Relaxed structures: F-43m CuCl(110) on F-43m AlP(110)

1 cell of CuCl(110) on 1 of AlP(110), with [1-10] along [1-10]; the film is strained by +2.5% and +2.5% in the plane and −3.2% along its normal. The learned potential PET-MAD placed the film on the substrate, for up to three pairs of terminations. DFT then relaxed up to 6 Å on each side of the interface, with the rest of the substrate held and the rest of the film rigid, and the same atoms of each slab alone.

The interface (10 Al, 12 Cl, 12 Cu and 10 P atoms), relaxed in r2SCAN+rVV10:
44
Lattice="3.8633 0 0 0 5.4636 0 0 0 53.76" pbc="T T F"
P 3.858 1.223 7.037
Al 1.927 2.326 7.644
Al 3.863 0.003 9.059
P 1.93 4.099 9.154
P 0 1.342 11.052
Al 1.933 2.717 11.091
Al 0 0 12.999
P 1.932 4.098 12.999
P 0 1.366 14.931
Al 1.932 2.732 14.931
Al 0 0 16.862
P 1.932 4.098 16.862
P 0 1.366 18.794
Al 1.932 2.732 18.794
Al 0 0.001 20.727
P 1.932 4.097 20.721
P 3.856 1.377 22.667
Al 1.925 2.742 22.661
Al 0.017 5.353 24.482
P 1.941 4.06 24.601
Cu 1.565 2.882 26.387
Cl 0.084 1.035 26.518
Cu 0.391 4.757 28.025
Cl 2.291 3.56 28.466
Cl 0.372 0.75 30.058
Cu 2.306 1.943 30.252
Cl 2.314 3.542 31.936
Cu 0.386 4.818 31.934
Cl 0.382 0.811 33.759
Cu 2.317 2.087 33.757
Cl 2.314 3.542 35.582
Cu 0.386 4.818 35.58
Cl 0.382 0.811 37.405
Cu 2.317 2.087 37.403
Cl 2.314 3.542 39.228
Cu 0.386 4.818 39.226
Cu 2.317 2.087 41.049
Cl 0.382 0.811 41.051
Cl 2.314 3.728 42.703
Cu 0.363 4.96 43.203
Cl 0.471 1.204 44.693
Cu 2.481 2.891 44.776
Cu 0.456 4.594 45.723
Cl 2.382 3.886 46.748

The strained slab of F-43m CuCl(110) alone (12 Cl and 12 Cu atoms), relaxed in r2SCAN+rVV10:
24
Lattice="3.8633 0 0 0 5.4636 0 0 0 33.6" pbc="T T F"
Cl 0.443 1.134 6.635
Cu 2.357 1.95 7.483
Cu 1.069 0.008 8.495
Cl 2.695 3.902 8.59
Cu 2.249 2.199 10.049
Cl 0.378 0.981 10.471
Cl 2.311 3.558 12.153
Cu 0.383 4.834 12.151
Cl 0.38 0.826 13.976
Cu 2.315 2.102 13.974
Cl 2.311 3.558 15.799
Cu 0.383 4.834 15.797
Cl 0.38 0.826 17.622
Cu 2.315 2.102 17.62
Cl 2.311 3.558 19.445
Cu 0.383 4.834 19.443
Cl 0.38 0.826 21.268
Cu 2.315 2.102 21.266
Cl 2.311 3.744 22.92
Cu 0.36 4.976 23.42
Cl 0.468 1.22 24.91
Cu 2.479 2.907 24.993
Cu 0.453 4.61 25.939
Cl 2.379 3.902 26.965
